Relaxed structures from a DFT study of gaseous AlH(CF3); name: hydrido(trifluoromethyl)aluminium

They can include metastable forms and fragments. An ion may have rearranged or come apart. Learned potentials proposed many of the starting structures.

The neutral form of AlH(CF3) (1 Al, 1 C, 3 F and 1 H atoms, doublet), relaxed in ωB97X-D3(BJ):
6
pbc="F F F"
Al -0.695 -0.757 1.15
H -2.232 -0.385 0.966
F 1.839 -0.171 -0.142
C 0.518 0.109 -0.251
F 0.155 -0.264 -1.51
F 0.415 1.468 -0.213

The cation of AlH(CF3) (1 Al, 1 C, 3 F and 1 H atoms, charge +1, singlet), relaxed in ωB97X-D3(BJ):
6
pbc="F F F"
Al 0.981 -0.452 -0.393
H 0.94 -1.821 -1.103
F -2.023 -0.196 0.133
C -0.895 0.329 0.318
F -0.971 1.393 0.978
F 1.968 0.748 0.068

The anion of AlH(CF3) (1 Al, 1 C, 3 F and 1 H atoms, charge -1, singlet), relaxed in ωB97X-D3(BJ):
6
pbc="F F F"
Al -0.613 -0.918 1.351
H -2.045 -0.265 0.774
F 1.822 -0.102 -0.235
C 0.45 0.086 -0.209
F 0.062 -0.267 -1.491
F 0.325 1.465 -0.19
